Relaxed surfaces of BeCaAg5Al5Te12 (C2)

Miller indices refer to the conventional cell with roughly a = 9.0 Å, b = 12.1 Å, c = 14.0 Å, beta = 108.7°. A slab's termination, or an adsorbate's site, needn't be the most stable one. Unless it was free, the lattice is the bulk crystal's, which may come from another functional.

A (001) slab (5 Ag, 5 Al, 1 Be, 1 Ca and 12 Te atoms), relaxed in r2SCAN with the first 8 atoms held:
24
Lattice="7.554 0 0 -2.152 7.241 0 0 0 26.8429" pbc="T T F"
Ag 2.599 3.508 11.794
Te 0.009 2.605 12.146
Te 2.871 6.284 12.33
Al 5.33 7.211 12.413
Te 3.842 2.649 14.121
Al 3.843 0.124 14.438
Ag 6.404 3.666 14.531
Te -0.923 6.493 14.677
Te 2.791 6.25 7.229
Te 0.098 2.906 7.819
Al 2.342 4.09 8.434
Ag 7.071 0.197 8.471
Te 3.985 2.511 9.644
Ag 1.818 6.76 9.743
Al 6.373 3.578 9.99
Te -0.972 6.204 10.304
Te 3.009 6.515 16.559
Be 7.496 0.024 16.729
Te 0.015 2.505 16.82
Ca 2.886 3.47 16.861
Ag 3.515 0.444 18.448
Al 6.139 3.87 18.47
Te -1.125 6.416 18.76
Te 4.124 2.863 19.611

A (100) slab (15 Ag, 15 Al, 3 Be, 3 Ca and 36 Te atoms), relaxed in r2SCAN with the first 40 atoms held:
72
Lattice="12.1094 0 0 0 14.2531 0 0 0 30.6902" pbc="T T F"
Te 7.511 9.376 11.798
Te 4.559 2.444 11.968
Al 0.04 4.073 12.477
Ag 3.114 11.461 12.503
Al 9.103 11.327 12.614
Ag 6.069 4.636 12.752
Te 1.551 13.746 12.982
Te 10.523 6.026 13.158
Te 4.468 6.806 13.245
Te 7.605 13.34 13.42
Ag 0.015 8.197 13.651
Al 3.049 1.506 13.788
Ag 9.168 1.371 13.899
Al 6.094 8.759 13.925
Te 10.614 10.389 14.435
Te 1.456 3.457 14.604
Te 7.605 3.587 14.798
Te 4.622 10.844 14.829
Ag 2.945 5.706 15.345
Al 9.076 5.706 15.345
Be 6.171 12.833 15.345
Ca 12.012 12.833 15.345
Te 4.622 0.568 15.861
Te 7.605 7.826 15.892
Te 1.456 7.956 16.086
Te 10.614 1.023 16.256
Al 6.094 2.653 16.765
Ag 9.168 10.041 16.791
Al 3.049 9.906 16.902
Ag 0.015 3.215 17.039
Te 7.605 12.326 17.27
Te 4.468 4.606 17.446
Te 10.523 5.386 17.532
Te 1.551 11.919 17.708
Ag 6.069 6.777 17.939
Al 9.103 0.086 18.076
Al 0.04 7.339 18.213
Ag 3.114 14.204 18.187
Te 4.559 8.969 18.722
Te 7.511 2.037 18.892
Te 1.175 10.83 7.568
Te 10.077 8.462 8.621
Te 0.994 0.548 8.915
Al 2.352 12.612 8.94
Al 11.693 10.27 9.5
Ag 11.761 6.682 9.577
Te 4.534 11.847 9.979
Ag 2.545 2.218 10.239
Te 1.558 5.102 10.559
Te 10.463 12.396 10.592
Ca 6.015 14.196 11.004
Be 12.06 0.137 11.135
Ag 9.574 7.666 11.2
Te 10.654 2.093 11.624
Te 1.357 9.506 11.55
Al 2.2 7.176 11.998
Al 2.2 4.237 18.693
Te 1.357 1.906 19.14
Te 10.654 9.32 19.067
Ag 9.574 3.747 19.49
Be 12.06 11.276 19.555
Ca 6.015 11.47 19.687
Te 1.558 6.311 20.131
Te 10.463 13.269 20.098
Ag 2.545 9.194 20.451
Te 4.534 13.818 20.712
Ag 11.761 4.73 21.113
Al 11.693 1.143 21.19
Te 0.994 10.864 21.775
Al 2.352 13.054 21.75
Te 10.077 2.95 22.069
Te 1.175 0.582 23.122

A (20-1) slab (15 Ag, 15 Al, 3 Be, 3 Ca and 36 Te atoms), relaxed in r2SCAN with the first 24 atoms held:
72
Lattice="12.1094 0 0 -6.0547 13.5302 0 0 0 26.7253" pbc="T T F"
Te 1.551 0.129 12.027
Te 7.605 8.954 12.147
Al 3.049 2.294 12.154
Ag 9.168 2.201 12.302
Te 1.456 4.403 12.31
Ag 2.945 6.771 12.299
Al 9.076 6.771 12.299
Te 1.456 9.139 12.289
Ag -2.941 11.341 12.297
Al 3.049 11.248 12.445
Te 7.605 4.588 12.452
Te 1.551 13.413 12.572
Te 4.622 2.061 14.418
Ag 6.069 8.608 14.42
Te -1.587 7.16 14.476
Al 0.04 9.229 14.502
Te 4.559 10.936 14.469
Be 6.171 0.012 14.558
Ca 12.012 0.012 14.558
Te 10.614 2.618 14.647
Al 6.094 4.325 14.614
Te 4.468 6.393 14.64
Ag 0.015 4.945 14.696
Te -1.432 11.493 14.698
Te 7.913 0.117 7.242
Te 7.667 4.345 7.322
Te 1.638 8.993 7.256
Te 7.255 9.107 7.777
Te 1.342 4.7 7.876
Te -4.851 13.373 7.868
Al 8.835 2.282 8.151
Ag 2.784 11.259 8.257
Ag 2.503 2.187 8.515
Ag 8.443 6.676 8.504
Al 2.435 6.995 8.549
Al -3.587 11.236 8.549
Ag 0.323 8.662 9.645
Ag 6.498 4.692 9.823
Ca 0.151 13.491 9.788
Te -1.464 10.935 9.867
Te 10.73 2.087 9.995
Te 4.573 6.877 10.032
Be -5.939 13.528 10.026
Al 0.032 4.38 10.104
Al 5.982 9.102 10.063
Te 4.653 2.526 10.158
Te -1.476 6.544 10.2
Te 4.641 11.437 10.29
Te 7.488 0.098 16.625
Al 9.013 2.241 16.613
Te 1.483 8.99 16.691
Te 7.686 9.019 16.724
Te 7.571 4.465 16.782
Te 1.695 4.553 16.832
Al 3.019 6.84 16.821
Ag 3.149 11.349 16.836
Al -2.949 11.211 17.021
Te -4.277 13.513 16.995
Ag 3.601 2.386 17.15
Ag -2.665 6.655 17.058
Al 5.573 9.398 18.143
Be 5.849 13.451 18.266
Al -0.369 4.391 18.355
Ag -0.647 8.458 18.382
Ag 5.471 4.357 18.506
Te 10.645 1.995 18.77
Ca 5.362 0.256 18.909
Te 4.472 7.199 18.95
Te -1.677 10.924 19.202
Te 4.698 11.586 19.174
Te -1.588 6.196 19.576
Te 3.961 2.658 19.879

A (12-2) slab (25 Ag, 25 Al, 5 Be, 5 Ca and 60 Te atoms), relaxed in r2SCAN with the first 24 atoms held:
120
Lattice="18.7026 0 0 -6.5326 18.0272 0 0 0 24.2995" pbc="T T F"
Te 6.45 0.747 11.9
Te 6.44 14.006 11.946
Ag 3.697 1.291 12.027
Be 7.765 2.814 12.035
Al 12.017 4.444 12.017
Te -1.946 10.852 11.979
Ag 3.749 14.532 11.97
Te -4.283 16.875 12.029
Al 11.878 17.805 11.968
Te 10.283 2.29 12.092
Te 4.263 6.563 12.101
Te 1.955 12.434 12.132
Ag -0.745 13.364 12.087
Te 10.188 15.765 12.053
Al 7.621 16.363 12.124
Te 14.535 3.653 12.221
Al 15.922 5.886 12.214
Ag 1.585 7.367 12.179
Te 8.029 8.342 12.234
Ag 5.381 9.17 12.248
Al 9.721 10.242 12.191
Ca 13.989 11.878 12.191
Te 12.225 9.425 12.285
Te -0.239 5.231 12.399
Te 10.274 15.792 7.052
Te 15.395 3.431 7.298
Te 8.769 8.644 7.25
Te 6.683 0.106 7.413
Te 0.321 5.369 7.36
Te 6.358 13.777 7.499
Te 10.84 1.755 7.594
Te -2.182 11.358 7.628
Te 12.433 9.868 7.673
Te 4.492 6.458 7.814
Te -4.314 16.794 7.795
Te 1.768 12.63 7.961
Ag 6.254 8.595 8.228
Ag 8.245 2.217 8.315
Ag 12.849 3.496 8.28
Be 10.113 10.193 8.328
Ag 7.84 15.947 8.34
Al 11.886 17.246 8.288
Al 2.052 6.937 8.441
Al 14.054 11.689 8.369
Al 16.677 5.186 8.543
Ag 3.923 14.414 8.484
Ca 4.203 0.763 8.947
Al -0.61 13.002 8.883
Ag 10.59 14.607 9.515
Ag -1.561 9.405 9.609
Te 11.643 5.565 9.725
Ca 8.892 6.8 9.654
Al 6.824 12.622 9.7
Al 0.657 17.283 9.747
Ag 15.128 2.253 9.805
Te 13.389 13.663 9.825
Al 11.028 0.739 9.901
Te 17.893 1.226 9.859
Ag 0.227 4.128 9.891
Te 15.602 7.123 9.905
Ag 12.758 8.089 9.87
Te 1.191 8.888 9.851
Te 5.155 10.534 9.883
Al 2.62 11.14 9.937
Be -3.846 15.633 9.872
Te 2.917 3.197 10.02
Te 7.266 4.178 10.038
Al 4.763 4.987 10.021
Te 9.425 11.831 9.99
Te -1.293 15.195 10.048
Te 3.092 16.49 10.075
Te 7.025 17.931 10.097
Te 17.982 1.206 14.131
Te 7.312 4.147 14.077
Al 4.701 4.949 14.146
Te 2.742 16.326 14.112
Te 3.076 2.918 14.225
Te 11.529 5.924 14.154
Be 12.82 8.025 14.234
Al -1.664 9.582 14.243
Ag 8.835 6.59 14.311
Te 15.333 7.428 14.312
Al 2.267 10.963 14.297
Te 9.366 11.818 14.307
Te 7.016 17.785 14.264
Ag 10.778 0.67 14.43
Al 0.483 3.57 14.428
Te -1.458 14.685 14.424
Te 0.879 8.788 14.474
Ag 6.735 12.803 14.466
Te 12.985 13.56 14.476
Al -4.023 15.483 14.523
Te 4.873 10.636 14.578
Ag 15.471 2.268 14.664
Ag 10.414 14.782 14.66
Ca -0.097 17.379 14.737
Al 6.007 8.362 15.068
Ca 12.636 3.386 15.464
Al 9.999 9.729 15.674
Be -0.745 12.822 15.66
Al 3.399 14.504 15.665
Ag 1.893 6.516 15.8
Ag 13.95 11.348 15.767
Ag 16.012 5.131 15.908
Al 7.548 15.907 15.946
Ag 11.695 17.139 16.024
Ag 3.772 1.018 16.057
Al 7.964 2.498 16.076
Te 4.602 6.497 16.225
Te 1.649 12.606 16.322
Te 12.373 9.132 16.384
Te -2.069 11.004 16.388
Te 0.027 4.759 16.609
Te 8.134 8.199 16.581
Te -4.302 16.895 16.611
Te 5.738 14.161 16.737
Te 10.289 2.018 16.842
Te 6.234 1.104 17.236
Te 14.92 3.02 17.217
Te 9.702 15.573 17.169
